Relaxed structures from a DFT study of Cl substituting for Ru at the coincidence interface of RuAl(110) with Ti-terminated TiN(111)

They can include metastable forms and reference structures, such as a clean host or a free molecule. Learned potentials proposed many of the starting structures, and made any amorphous part.

A periodic cell (Al78ClN63Ru77Ti84), relaxed in r2SCAN with the first 68 atoms held:
303
Lattice="-2.9827 8.4365 0 -17.8964 -4.2182 0 0.049 0.2962 22.4024" pbc="T T T"
N -12.57 -0.913 18.349
N -15.535 -0.338 18.343
N -14.607 4.693 18.337
N -14.542 -3.151 18.364
N -17.485 -2.55 18.403
N -9.612 -1.518 18.416
N -18.515 0.248 18.357
N -7.617 0.705 18.439
N -10.617 1.309 18.4
N -13.598 1.882 18.378
N -16.556 2.457 18.387
N -19.497 3.048 18.406
N -8.658 3.514 18.415
N -11.647 4.104 18.364
N -3.623 5.074 18.389
N -6.622 5.694 18.447
N -4.571 7.875 18.431
N -4.587 0.071 18.464
N -2.596 2.283 18.455
N -5.631 2.909 18.454
N -9.627 6.313 18.472
Ti -12.896 -2.577 19.523
Ti -15.791 -1.997 19.533
Ti -11.995 2.434 19.497
Ti -0.883 2.808 19.515
Ti -14.958 3.036 19.514
Ti -12.997 5.222 19.54
Ti -4.922 6.165 19.546
Ti -7.98 -0.923 19.558
Ti -10.929 -0.317 19.562
Ti -13.887 0.222 19.587
Ti -2.849 0.608 19.623
Ti -16.855 0.752 19.596
Ti -5.904 1.201 19.615
Ti -8.972 1.828 19.593
Ti -3.946 3.429 19.582
Ti -17.883 3.623 19.553
Ti -7.011 4.033 19.61
Ti -10.038 4.619 19.611
Ti -1.94 5.539 19.564
Ti -7.95 6.827 19.589
Ti -2.895 8.449 19.572
Ru -15.34 4.634 21.64
Ru -18.453 4.808 21.649
Ru -12.335 0.42 21.672
Ru -9.36 0.365 21.673
Ru -15.378 0.53 21.69
Ru -18.414 0.641 21.697
Ru -0.652 0.641 21.748
Ru -12.19 4.625 21.726
Ru -3.452 4.836 21.716
Ru -6.486 0.363 21.788
Ru -9.165 4.659 21.817
Ru -6.302 4.822 21.774
Al -10.859 -1.746 21.929
Al -13.932 -1.593 21.899
Al -17.003 -1.483 21.92
Ru -3.638 0.549 21.852
Al -13.752 2.548 21.922
Al -10.732 2.527 21.921
Al -16.845 2.63 21.941
Al -7.798 2.546 21.99
Al -4.996 2.647 22.024
Al -2.088 2.718 21.974
Al -19.919 2.755 21.967
Al -10.791 6.669 22.092
Al -4.99 6.977 22.1
Al -7.888 6.814 22.215
Al -16.955 -3.948 1.529
Ru -15.445 -1.876 1.526
Ru -12.423 -1.931 1.523
Al -13.906 0.191 1.485
Al -10.908 0.16 1.504
Al -16.935 0.25 1.5
Ru -15.397 2.314 1.537
Al -16.917 4.439 1.484
Al -13.888 4.385 1.502
Al -2.032 4.488 1.539
Ru -9.43 -1.957 1.599
Ru -18.445 -1.838 1.58
Al -7.958 0.179 1.598
Al -2.046 0.274 1.621
Ru -12.384 2.277 1.552
Ru -9.416 2.283 1.596
Ru -6.466 2.319 1.642
Ru -18.426 2.368 1.556
Ru -3.514 2.36 1.628
Al -10.886 4.37 1.595
Al -4.971 4.458 1.62
Ru -3.51 6.604 1.636
Al -5.02 0.224 1.673
Al -7.904 4.411 1.661
Ru -9.442 6.499 1.731
Ru -6.462 6.573 1.738
Al -13.923 -1.897 3.638
Ru -18.418 0.23 3.633
Ru -15.416 0.219 3.593
Ru -12.419 0.203 3.607
Ru -18.401 4.444 3.627
Ru -15.414 4.426 3.614
Al -16.908 -1.883 3.654
Al -10.938 -1.907 3.678
Ru -9.445 0.202 3.668
Ru -6.482 0.214 3.741
Ru -3.5 0.232 3.745
Ru -0.508 0.237 3.687
Al -19.894 2.343 3.718
Al -16.915 2.329 3.651
Al -13.915 2.317 3.651
Al -10.927 2.314 3.7
Al -2.015 2.339 3.73
Ru -12.43 4.414 3.662
Ru -9.446 4.423 3.729
Ru -6.463 4.447 3.749
Ru -3.49 4.456 3.7
Al -7.96 2.324 3.752
Al -4.987 2.338 3.77
Al -10.958 6.533 3.774
Al -7.963 6.549 3.834
Al -4.968 6.561 3.809
Ru -15.407 -1.902 5.747
Al -16.909 0.211 5.68
Al -13.926 0.22 5.664
Al -10.935 0.234 5.723
Al -16.906 4.432 5.729
Al -13.933 4.445 5.743
Ru -18.368 -1.912 5.773
Ru -12.427 -1.883 5.759
Ru -9.465 -1.873 5.832
Al -7.974 0.236 5.821
Al -1.981 0.218 5.819
Ru -18.391 2.31 5.79
Ru -15.425 2.329 5.75
Ru -12.445 2.345 5.772
Ru -9.463 2.353 5.839
Al -19.873 4.418 5.771
Al -4.984 4.44 5.841
Al -1.99 4.417 5.771
Al -10.963 4.453 5.803
Al -7.978 4.459 5.849
Al -4.989 0.233 5.865
Ru -6.489 2.344 5.877
Ru -3.499 2.323 5.866
Ru -3.466 6.536 5.862
Ru -9.476 6.566 5.89
Ru -6.473 6.561 5.9
Al -13.887 -1.892 7.83
Ru -18.358 0.16 7.843
Ru -15.42 0.198 7.756
Ru -12.446 0.268 7.769
Al -1.909 2.293 7.843
Al -13.982 2.359 7.842
Al -16.854 -1.946 7.873
Al -10.95 -1.85 7.907
Ru -0.481 0.182 7.941
Ru -9.485 0.283 7.898
Al -19.845 2.296 7.942
Al -16.909 2.322 7.875
Al -11.006 2.397 7.907
Ru -18.373 4.412 7.878
Ru -3.465 4.397 7.939
Ru -15.419 4.455 7.859
Ru -12.475 4.483 7.907
Ru -3.45 0.219 7.985
Ru -6.494 0.262 7.975
Al -5.011 2.334 8.002
Al -8.013 2.38 7.994
Ru -9.509 4.489 7.955
Ru -6.504 4.457 7.962
Al -4.959 6.501 7.983
Al -10.986 6.602 7.996
Al -7.992 6.582 8.012
Al -13.948 0.246 9.691
Al -16.823 0.115 9.795
Al -11.05 0.387 9.817
Al -19.758 4.35 9.934
Al -16.829 4.44 9.887
Al -1.778 4.445 9.863
Al -14.038 4.513 9.922
Al -1.758 -0.082 10.005
Al -5.01 0.228 9.995
Al -8.028 0.346 9.974
Al -5.101 4.442 9.973
Al -11.113 4.524 9.992
Al -8.099 4.521 9.998
Ru -15.225 -1.914 10.056
Ru -12.374 -1.74 10.124
Ru -15.525 2.249 10.129
Ru -12.674 2.398 10.092
Ru -18.152 -1.984 10.187
Ru -9.504 -1.751 10.239
Ru -18.352 2.303 10.179
Ru -9.66 2.428 10.181
Ru -3.404 6.289 10.222
Ru -9.521 6.627 10.236
Ru -6.485 6.581 10.217
Ru -6.574 2.404 10.272
Cl -2.755 2.215 10.757
Ti -12.946 -2.581 12.302
Ti -15.991 -1.995 12.299
Ti -13.883 0.228 12.319
Ti -11.802 2.438 12.302
Ti -14.822 3.021 12.304
Ti -17.886 3.629 12.336
Ti -12.868 5.226 12.322
Ti -4.974 6.3 12.316
Ti -7.966 6.836 12.32
Ti -7.939 -1.066 12.353
Ti -10.878 -0.456 12.354
Ti -16.913 0.879 12.363
Ti -6.007 1.184 12.399
Ti -8.85 1.837 12.369
Ti -0.985 2.85 12.43
Ti -3.989 3.44 12.426
Ti -6.887 4.017 12.405
Ti -9.848 4.621 12.419
Ti -1.989 5.72 12.364
Ti -3.04 8.455 12.411
Ti -3.066 0.569 12.464
N -12.211 0.743 13.441
N -11.238 -2.086 13.476
N -14.263 -1.451 13.454
N -17.237 -0.821 13.509
N -9.248 0.137 13.498
N -1.357 1.161 13.528
N -15.213 1.359 13.463
N -4.327 1.762 13.546
N -18.206 1.978 13.524
N -13.18 3.54 13.498
N -2.332 3.999 13.523
N -16.2 4.146 13.46
N -5.287 4.602 13.528
N -19.231 4.77 13.468
N -8.24 5.173 13.534
N -11.223 5.745 13.516
N -6.292 -0.475 13.571
N -7.243 2.365 13.588
N -10.195 2.952 13.55
N -3.317 6.795 13.559
N -6.303 7.37 13.582
Ti -14.581 -3.137 14.648
Ti -17.554 -2.533 14.703
Ti -9.577 -1.546 14.701
Ti -12.572 -0.93 14.674
Ti -15.569 -0.32 14.671
Ti -18.568 0.303 14.72
Ti -7.625 0.674 14.749
Ti -10.572 1.275 14.69
Ti -13.54 1.862 14.656
Ti -16.529 2.488 14.676
Ti -19.518 3.11 14.712
Ti -11.569 4.093 14.725
Ti -14.565 4.698 14.674
Ti -3.632 5.122 14.713
Ti -6.618 5.704 14.731
Ti -9.577 6.295 14.732
Ti -4.641 0.095 14.766
Ti -2.646 2.291 14.754
Ti -5.599 2.879 14.753
Ti -8.575 3.5 14.767
Ti -4.623 7.92 14.76
N -12.904 -2.606 15.909
N -15.878 -2.006 15.926
N -10.921 -0.391 15.935
N -13.899 0.207 15.911
N -16.877 0.807 15.931
N -11.913 2.413 15.934
N -14.892 3.013 15.915
N -17.87 3.623 15.933
N -12.91 5.235 15.937
N -7.936 -0.991 15.982
N -2.971 0.618 15.999
N -5.955 1.222 16.012
N -8.932 1.82 15.98
N -0.975 2.818 15.963
N -3.964 3.426 15.985
N -6.944 4.038 16.002
N -9.927 4.641 15.983
N -1.969 5.637 15.964
N -4.955 6.243 15.991
N -7.935 6.845 16.006
N -2.959 8.445 15.966
Ti -14.212 -1.466 17.146
Ti -13.265 3.557 17.15
Ti -11.24 -2.058 17.171
Ti -17.203 -0.876 17.172
Ti -6.281 -0.453 17.241
Ti -9.282 0.163 17.215
Ti -12.26 0.759 17.183
Ti -1.29 1.138 17.234
Ti -15.22 1.345 17.19
Ti -18.194 1.922 17.2
Ti -7.273 2.358 17.243
Ti -10.272 2.961 17.189
Ti -2.311 3.941 17.216
Ti -16.23 4.161 17.156
Ti -5.304 4.564 17.235
Ti -19.191 4.756 17.197
Ti -11.268 5.781 17.224
Ti -3.269 6.753 17.217
Ti -6.268 7.378 17.247
Ti -4.271 1.752 17.279
Ti -8.298 5.191 17.264

A periodic cell (Al78ClN63Ru77Ti84), relaxed in r2SCAN with the first 68 atoms held:
303
Lattice="-2.9827 8.4365 0 -17.8964 -4.2182 0 0.049 0.2962 22.4024" pbc="T T T"
N -12.57 -0.913 18.349
N -15.535 -0.338 18.343
N -14.607 4.693 18.337
N -14.542 -3.151 18.364
N -17.485 -2.55 18.403
N -9.612 -1.518 18.416
N -18.515 0.248 18.357
N -7.617 0.705 18.439
N -10.617 1.309 18.4
N -13.598 1.882 18.378
N -16.556 2.457 18.387
N -19.497 3.048 18.406
N -8.658 3.514 18.415
N -11.647 4.104 18.364
N -3.623 5.074 18.389
N -6.622 5.694 18.447
N -4.571 7.875 18.431
N -4.587 0.071 18.464
N -2.596 2.283 18.455
N -5.631 2.909 18.454
N -9.627 6.313 18.472
Ti -12.896 -2.577 19.523
Ti -15.791 -1.997 19.533
Ti -11.995 2.434 19.497
Ti -0.883 2.808 19.515
Ti -14.958 3.036 19.514
Ti -12.997 5.222 19.54
Ti -4.922 6.165 19.546
Ti -7.98 -0.923 19.558
Ti -10.929 -0.317 19.562
Ti -13.887 0.222 19.587
Ti -2.849 0.608 19.623
Ti -16.855 0.752 19.596
Ti -5.904 1.201 19.615
Ti -8.972 1.828 19.593
Ti -3.946 3.429 19.582
Ti -17.883 3.623 19.553
Ti -7.011 4.033 19.61
Ti -10.038 4.619 19.611
Ti -1.94 5.539 19.564
Ti -7.95 6.827 19.589
Ti -2.895 8.449 19.572
Ru -15.34 4.634 21.64
Ru -18.453 4.808 21.649
Ru -12.335 0.42 21.672
Ru -9.36 0.365 21.673
Ru -15.378 0.53 21.69
Ru -18.414 0.641 21.697
Ru -0.652 0.641 21.748
Ru -12.19 4.625 21.726
Ru -3.452 4.836 21.716
Ru -6.486 0.363 21.788
Ru -9.165 4.659 21.817
Ru -6.302 4.822 21.774
Al -10.859 -1.746 21.929
Al -13.932 -1.593 21.899
Al -17.003 -1.483 21.92
Ru -3.638 0.549 21.852
Al -13.752 2.548 21.922
Al -10.732 2.527 21.921
Al -16.845 2.63 21.941
Al -7.798 2.546 21.99
Al -4.996 2.647 22.024
Al -2.088 2.718 21.974
Al -19.919 2.755 21.967
Al -10.791 6.669 22.092
Al -4.99 6.977 22.1
Al -7.888 6.814 22.215
Al -16.961 -3.955 1.53
Ru -15.454 -1.886 1.528
Ru -12.429 -1.94 1.521
Al -16.942 0.242 1.501
Al -13.916 0.184 1.486
Al -10.914 0.152 1.504
Ru -15.405 2.305 1.537
Al -16.924 4.431 1.484
Al -13.896 4.376 1.501
Al -2.042 4.48 1.54
Ru -9.437 -1.968 1.6
Ru -18.452 -1.845 1.582
Al -7.968 0.169 1.595
Al -2.057 0.265 1.616
Ru -12.392 2.268 1.553
Ru -9.423 2.274 1.597
Ru -6.473 2.306 1.641
Ru -18.433 2.357 1.557
Ru -3.52 2.352 1.628
Al -10.894 4.362 1.597
Al -4.978 4.448 1.618
Ru -3.517 6.596 1.635
Al -5.029 0.214 1.67
Al -7.914 4.401 1.66
Ru -9.45 6.487 1.731
Ru -6.469 6.56 1.736
Al -13.93 -1.913 3.628
Ru -18.435 0.218 3.634
Ru -15.436 0.198 3.595
Ru -12.432 0.189 3.605
Ru -18.416 4.429 3.624
Ru -15.426 4.41 3.615
Al -16.94 -1.901 3.669
Al -10.953 -1.922 3.68
Ru -9.458 0.185 3.668
Ru -6.497 0.193 3.737
Ru -3.516 0.215 3.741
Ru -0.53 0.22 3.681
Al -19.91 2.327 3.718
Al -16.928 2.313 3.653
Al -13.932 2.299 3.651
Al -10.94 2.298 3.7
Al -2.03 2.324 3.73
Ru -12.447 4.397 3.663
Ru -9.459 4.404 3.731
Ru -6.477 4.423 3.745
Ru -3.509 4.44 3.703
Al -7.972 2.304 3.756
Al -5.002 2.318 3.768
Al -10.973 6.513 3.776
Al -7.978 6.527 3.829
Al -4.987 6.541 3.802
Ru -15.416 -1.927 5.728
Al -16.939 0.179 5.683
Al -13.946 0.201 5.658
Al -10.953 0.212 5.723
Al -19.895 4.407 5.748
Al -16.921 4.407 5.728
Ru -18.43 -1.935 5.81
Ru -12.45 -1.901 5.761
Ru -9.486 -1.896 5.835
Al -7.992 0.21 5.822
Al -2.018 0.19 5.819
Ru -18.414 2.296 5.79
Ru -15.446 2.304 5.75
Ru -12.466 2.325 5.771
Ru -9.483 2.328 5.84
Al -13.958 4.424 5.751
Al -10.986 4.429 5.803
Al -7.995 4.425 5.849
Al -5.001 4.414 5.841
Al -2.027 4.401 5.771
Al -5.013 0.198 5.853
Ru -6.502 2.313 5.884
Ru -3.517 2.293 5.863
Ru -9.494 6.535 5.892
Ru -6.495 6.522 5.894
Ru -3.499 6.514 5.852
Ru -15.441 0.168 7.749
Al -16.869 -1.962 7.798
Al -13.926 -1.92 7.83
Ru -18.407 0.124 7.845
Ru -12.475 0.246 7.763
Al -14.005 2.342 7.843
Al -10.98 -1.875 7.913
Ru -0.486 0.127 7.91
Ru -9.508 0.257 7.901
Al -19.887 2.201 7.925
Al -16.932 2.288 7.875
Al -11.031 2.369 7.908
Ru -18.422 4.39 7.885
Ru -15.458 4.43 7.871
Ru -3.508 4.36 7.933
Ru -12.501 4.46 7.912
Ru -6.517 0.221 7.976
Ru -3.504 0.164 7.954
Al -2.011 2.239 7.967
Al -8.032 2.345 7.999
Al -5.013 2.287 8.008
Ru -6.528 4.414 7.965
Ru -9.536 4.454 7.953
Al -8.013 6.532 8.014
Al -4.996 6.473 7.988
Al -11.011 6.573 8.001
Al -16.807 0.138 9.742
Al -13.979 0.236 9.692
Al -11.093 0.348 9.809
Al -1.988 0.042 9.946
Al -19.729 4.014 9.887
Al -2.038 4.252 9.921
Al -16.884 4.369 9.889
Al -14.061 4.507 9.931
Al -4.973 0.159 10.008
Al -8.032 0.331 9.975
Al -5.038 4.391 9.968
Al -11.13 4.495 9.996
Al -8.125 4.457 9.992
Ru -15.25 -1.938 10.104
Ru -12.444 -1.764 10.107
Ru -15.529 2.267 10.142
Ru -12.691 2.375 10.098
Ru -9.533 -1.765 10.245
Ru -18.375 2.011 10.181
Ru -3.487 2.207 10.244
Ru -9.684 2.383 10.183
Ru -3.483 6.406 10.199
Ru -6.508 6.469 10.222
Ru -9.539 6.593 10.246
Ru -6.546 2.384 10.266
Cl -17.633 -2.369 10.762
Ti -12.911 -2.592 12.301
Ti -10.844 -0.454 12.349
Ti -13.85 0.237 12.325
Ti -11.785 2.438 12.3
Ti -14.804 3.027 12.32
Ti -12.847 5.223 12.322
Ti -1.983 5.75 12.314
Ti -4.987 6.307 12.319
Ti -7.952 6.829 12.335
Ti -15.877 -1.958 12.444
Ti -7.91 -1.064 12.357
Ti -3.078 0.615 12.373
Ti -16.877 0.929 12.378
Ti -5.947 1.206 12.393
Ti -8.83 1.841 12.369
Ti -1.085 2.851 12.409
Ti -3.95 3.443 12.356
Ti -17.869 3.637 12.362
Ti -6.88 4.024 12.4
Ti -9.839 4.622 12.415
Ti -3.059 8.469 12.437
N -12.188 0.745 13.445
N -11.218 -2.083 13.475
N -14.208 -1.439 13.486
N -17.244 -0.804 13.472
N -9.23 0.142 13.497
N -1.363 1.179 13.521
N -15.184 1.366 13.48
N -18.207 1.985 13.528
N -13.161 3.543 13.507
N -2.334 4.028 13.5
N -16.19 4.146 13.473
N -5.276 4.602 13.524
N -19.224 4.778 13.485
N -8.235 5.175 13.54
N -11.211 5.749 13.517
N -6.28 -0.463 13.563
N -4.308 1.777 13.554
N -7.223 2.367 13.578
N -10.181 2.953 13.551
N -3.318 6.805 13.557
N -6.301 7.395 13.573
Ti -14.558 -3.144 14.673
Ti -17.552 -2.511 14.719
Ti -9.563 -1.541 14.702
Ti -12.563 -0.93 14.675
Ti -15.561 -0.302 14.696
Ti -18.553 0.3 14.69
Ti -7.607 0.681 14.743
Ti -10.555 1.276 14.692
Ti -13.525 1.865 14.662
Ti -2.636 2.292 14.722
Ti -16.519 2.493 14.687
Ti -19.516 3.118 14.71
Ti -11.554 4.096 14.727
Ti -14.551 4.7 14.681
Ti -3.628 5.129 14.709
Ti -6.609 5.714 14.727
Ti -9.571 6.299 14.734
Ti -4.631 7.951 14.739
Ti -4.642 0.086 14.771
Ti -5.602 2.9 14.761
Ti -8.564 3.502 14.766
N -12.89 -2.604 15.916
N -15.875 -2.001 15.934
N -10.909 -0.388 15.938
N -13.889 0.21 15.918
N -16.874 0.812 15.935
N -11.902 2.416 15.937
N -14.884 3.015 15.92
N -17.868 3.622 15.938
N -12.9 5.237 15.938
N -7.927 -0.987 15.982
N -2.971 0.625 15.996
N -5.945 1.227 16.008
N -8.922 1.823 15.98
N -0.975 2.827 15.956
N -3.959 3.435 15.981
N -6.939 4.045 16
N -9.92 4.643 15.982
N -1.966 5.64 15.956
N -4.951 6.251 15.983
N -7.931 6.851 16.007
N -2.961 8.453 15.962
Ti -11.235 -2.056 17.173
Ti -14.21 -1.464 17.151
Ti -17.202 -0.872 17.177
Ti -6.279 -0.449 17.242
Ti -9.276 0.165 17.216
Ti -12.255 0.76 17.185
Ti -1.29 1.139 17.232
Ti -15.217 1.347 17.193
Ti -18.194 1.921 17.196
Ti -7.268 2.356 17.24
Ti -10.269 2.963 17.19
Ti -13.262 3.558 17.151
Ti -2.31 3.943 17.206
Ti -16.226 4.161 17.161
Ti -5.301 4.565 17.239
Ti -19.192 4.759 17.201
Ti -11.266 5.781 17.225
Ti -3.272 6.756 17.212
Ti -6.266 7.378 17.249
Ti -4.266 1.757 17.271
Ti -8.294 5.193 17.258

A periodic cell (Al78ClN63Ru77Ti84), relaxed in r2SCAN with the first 68 atoms held:
303
Lattice="-2.9827 8.4365 0 -17.8964 -4.2182 0 0.049 0.2962 22.4024" pbc="T T T"
N -12.57 -0.913 18.349
N -15.535 -0.338 18.343
N -14.607 4.693 18.337
N -14.542 -3.151 18.364
N -17.485 -2.55 18.403
N -9.612 -1.518 18.416
N -18.515 0.248 18.357
N -7.617 0.705 18.439
N -10.617 1.309 18.4
N -13.598 1.882 18.378
N -16.556 2.457 18.387
N -19.497 3.048 18.406
N -8.658 3.514 18.415
N -11.647 4.104 18.364
N -3.623 5.074 18.389
N -6.622 5.694 18.447
N -4.571 7.875 18.431
N -4.587 0.071 18.464
N -2.596 2.283 18.455
N -5.631 2.909 18.454
N -9.627 6.313 18.472
Ti -12.896 -2.577 19.523
Ti -15.791 -1.997 19.533
Ti -11.995 2.434 19.497
Ti -0.883 2.808 19.515
Ti -14.958 3.036 19.514
Ti -12.997 5.222 19.54
Ti -4.922 6.165 19.546
Ti -7.98 -0.923 19.558
Ti -10.929 -0.317 19.562
Ti -13.887 0.222 19.587
Ti -2.849 0.608 19.623
Ti -16.855 0.752 19.596
Ti -5.904 1.201 19.615
Ti -8.972 1.828 19.593
Ti -3.946 3.429 19.582
Ti -17.883 3.623 19.553
Ti -7.011 4.033 19.61
Ti -10.038 4.619 19.611
Ti -1.94 5.539 19.564
Ti -7.95 6.827 19.589
Ti -2.895 8.449 19.572
Ru -15.34 4.634 21.64
Ru -18.453 4.808 21.649
Ru -12.335 0.42 21.672
Ru -9.36 0.365 21.673
Ru -15.378 0.53 21.69
Ru -18.414 0.641 21.697
Ru -0.652 0.641 21.748
Ru -12.19 4.625 21.726
Ru -3.452 4.836 21.716
Ru -6.486 0.363 21.788
Ru -9.165 4.659 21.817
Ru -6.302 4.822 21.774
Al -10.859 -1.746 21.929
Al -13.932 -1.593 21.899
Al -17.003 -1.483 21.92
Ru -3.638 0.549 21.852
Al -13.752 2.548 21.922
Al -10.732 2.527 21.921
Al -16.845 2.63 21.941
Al -7.798 2.546 21.99
Al -4.996 2.647 22.024
Al -2.088 2.718 21.974
Al -19.919 2.755 21.967
Al -10.791 6.669 22.092
Al -4.99 6.977 22.1
Al -7.888 6.814 22.215
Al -16.944 -3.946 1.531
Ru -15.439 -1.874 1.531
Ru -12.417 -1.93 1.522
Al -13.902 0.192 1.487
Al -10.9 0.162 1.505
Al -16.927 0.251 1.503
Ru -15.393 2.314 1.534
Ru -12.377 2.278 1.549
Al -16.911 4.441 1.484
Al -13.881 4.385 1.499
Al -2.02 4.49 1.538
Ru -9.422 -1.955 1.598
Ru -18.434 -1.835 1.584
Al -7.946 0.181 1.6
Al -2.033 0.275 1.619
Ru -9.405 2.284 1.594
Ru -6.453 2.316 1.64
Ru -18.417 2.369 1.558
Ru -3.5 2.362 1.628
Al -10.877 4.37 1.592
Al -4.954 4.46 1.615
Ru -3.498 6.608 1.635
Al -5.004 0.225 1.673
Al -7.888 4.41 1.654
Ru -9.432 6.499 1.731
Ru -6.451 6.574 1.735
Al -13.908 -1.893 3.639
Ru -18.401 0.236 3.64
Ru -15.409 0.216 3.599
Ru -12.405 0.208 3.604
Al -13.911 2.318 3.638
Ru -18.386 4.449 3.631
Ru -15.402 4.43 3.611
Al -16.903 -1.88 3.675
Al -10.924 -1.902 3.678
Ru -9.427 0.202 3.666
Ru -6.453 0.21 3.739
Ru -3.469 0.236 3.745
Ru -0.49 0.244 3.691
Al -19.875 2.349 3.718
Al -16.9 2.333 3.656
Al -10.905 2.318 3.693
Al -7.932 2.322 3.749
Al -1.988 2.344 3.735
Ru -12.417 4.418 3.653
Ru -9.42 4.428 3.717
Ru -6.432 4.444 3.738
Ru -3.465 4.459 3.699
Al -4.955 2.336 3.765
Al -10.938 6.535 3.776
Al -7.933 6.55 3.829
Al -4.941 6.564 3.8
Al -16.897 0.211 5.697
Al -13.908 0.22 5.664
Al -10.914 0.244 5.716
Ru -12.44 2.35 5.74
Al -16.879 4.434 5.734
Al -13.919 4.452 5.738
Ru -18.365 -1.903 5.814
Ru -15.385 -1.9 5.754
Ru -12.409 -1.879 5.757
Ru -9.442 -1.874 5.828
Al -7.928 0.24 5.808
Al -1.954 0.22 5.831
Ru -18.372 2.317 5.8
Ru -15.407 2.326 5.753
Ru -9.419 2.358 5.833
Al -19.849 4.432 5.771
Al -4.932 4.444 5.835
Al -1.964 4.429 5.783
Al -10.942 4.451 5.774
Al -7.93 4.452 5.832
Al -4.943 0.227 5.855
Ru -6.43 2.346 5.869
Ru -3.449 2.328 5.869
Ru -3.437 6.544 5.862
Ru -9.432 6.563 5.882
Ru -6.428 6.559 5.891
Al -13.859 -1.901 7.832
Ru -15.393 0.192 7.764
Ru -12.422 0.271 7.765
Al -13.948 2.353 7.837
Al -10.995 2.385 7.806
Al -16.825 -1.941 7.887
Al -10.928 -1.849 7.897
Ru -18.341 0.167 7.869
Ru -0.423 0.178 7.925
Ru -9.437 0.301 7.885
Al -16.883 2.311 7.889
Ru -18.342 4.406 7.88
Ru -15.383 4.448 7.87
Ru -3.42 4.416 7.941
Ru -12.426 4.471 7.905
Ru -9.473 4.503 7.927
Ru -6.438 4.469 7.94
Ru -3.416 0.221 7.974
Ru -6.428 0.274 7.965
Al -19.82 2.287 7.969
Al -4.921 2.342 8.003
Al -1.913 2.289 7.974
Al -7.921 2.391 7.975
Al -4.914 6.536 7.998
Al -7.928 6.592 8
Al -10.942 6.654 7.962
Al -13.916 0.227 9.696
Al -16.799 0.094 9.808
Al -11.059 0.32 9.761
Al -19.718 4.35 9.945
Al -1.88 4.317 9.942
Al -16.809 4.399 9.892
Al -13.991 4.531 9.924
Al -7.945 4.551 9.931
Al -11.153 4.819 9.927
Al -1.812 0.133 9.996
Al -4.879 0.227 10.014
Al -7.86 0.386 9.967
Al -4.938 4.467 9.959
Ru -15.188 -1.931 10.068
Ru -12.356 -1.784 10.132
Ru -15.467 2.235 10.127
Ru -12.646 2.384 10.115
Ru -18.162 -1.996 10.164
Ru -9.484 -1.569 10.227
Ru -18.34 2.226 10.2
Ru -3.384 6.44 10.218
Ru -9.443 6.616 10.22
Ru -6.412 6.562 10.219
Ru -3.34 2.266 10.257
Ru -6.389 2.452 10.257
Cl -10.167 2.773 10.732
Ti -12.976 -2.586 12.315
Ti -16.018 -1.988 12.291
Ti -7.942 -1.06 12.334
Ti -13.918 0.229 12.329
Ti -1.058 2.82 12.339
Ti -14.838 3.019 12.309
Ti -17.906 3.629 12.331
Ti -4.981 6.307 12.324
Ti -7.952 6.83 12.33
Ti -10.911 -0.478 12.382
Ti -3.069 0.613 12.38
Ti -16.936 0.884 12.364
Ti -5.982 1.184 12.376
Ti -8.836 1.783 12.407
Ti -11.881 2.416 12.419
Ti -3.963 3.423 12.357
Ti -6.883 4.019 12.388
Ti -9.853 4.617 12.43
Ti -12.886 5.233 12.354
Ti -2.008 5.733 12.354
Ti -3.06 8.466 12.402
N -16.269 -3.663 13.464
N -11.259 -2.092 13.494
N -14.284 -1.453 13.462
N -17.279 -0.822 13.487
N -9.253 0.13 13.511
N -12.237 0.724 13.481
N -1.376 1.167 13.511
N -15.238 1.36 13.474
N -4.326 1.763 13.541
N -18.224 1.979 13.526
N -13.204 3.55 13.524
N -2.35 4.006 13.506
N -16.22 4.143 13.464
N -5.289 4.594 13.521
N -8.244 5.171 13.536
N -11.224 5.742 13.516
N -6.288 -0.477 13.564
N -7.251 2.358 13.565
N -10.211 2.947 13.581
N -3.327 6.805 13.56
N -6.306 7.391 13.571
Ti -14.603 -3.138 14.648
Ti -17.573 -2.522 14.688
Ti -9.575 -1.543 14.702
Ti -12.589 -0.936 14.687
Ti -15.588 -0.325 14.671
Ti -18.58 0.296 14.703
Ti -7.616 0.667 14.748
Ti -10.576 1.265 14.723
Ti -13.569 1.859 14.681
Ti -2.652 2.295 14.719
Ti -16.549 2.489 14.677
Ti -19.535 3.112 14.709
Ti -14.578 4.696 14.684
Ti -3.646 5.129 14.718
Ti -6.62 5.708 14.726
Ti -9.588 6.299 14.732
Ti -4.637 7.93 14.747
Ti -4.641 0.084 14.769
Ti -5.617 2.888 14.751
Ti -8.585 3.493 14.767
Ti -11.573 4.099 14.751
N -12.918 -2.609 15.916
N -15.892 -2.005 15.925
N -10.927 -0.395 15.943
N -13.915 0.202 15.918
N -16.89 0.805 15.929
N -11.921 2.412 15.945
N -14.907 3.011 15.923
N -17.882 3.623 15.934
N -12.916 5.236 15.944
N -7.936 -0.992 15.984
N -2.976 0.622 15.992
N -5.953 1.222 16.004
N -8.931 1.817 15.979
N -0.984 2.821 15.955
N -3.971 3.428 15.979
N -6.948 4.04 15.997
N -9.927 4.642 15.984
N -1.976 5.635 15.958
N -4.962 6.246 15.986
N -7.939 6.847 16.003
N -2.969 8.45 15.961
Ti -11.242 -2.056 17.173
Ti -14.22 -1.468 17.15
Ti -17.21 -0.877 17.169
Ti -6.28 -0.451 17.242
Ti -9.282 0.163 17.219
Ti -12.266 0.758 17.191
Ti -1.295 1.139 17.227
Ti -15.228 1.344 17.194
Ti -18.201 1.921 17.199
Ti -7.272 2.355 17.241
Ti -10.276 2.964 17.197
Ti -13.27 3.556 17.161
Ti -2.315 3.939 17.208
Ti -16.234 4.159 17.158
Ti -5.306 4.562 17.236
Ti -19.196 4.758 17.194
Ti -11.268 5.781 17.228
Ti -3.273 6.753 17.213
Ti -6.267 7.376 17.247
Ti -4.271 1.753 17.269
Ti -8.296 5.191 17.258
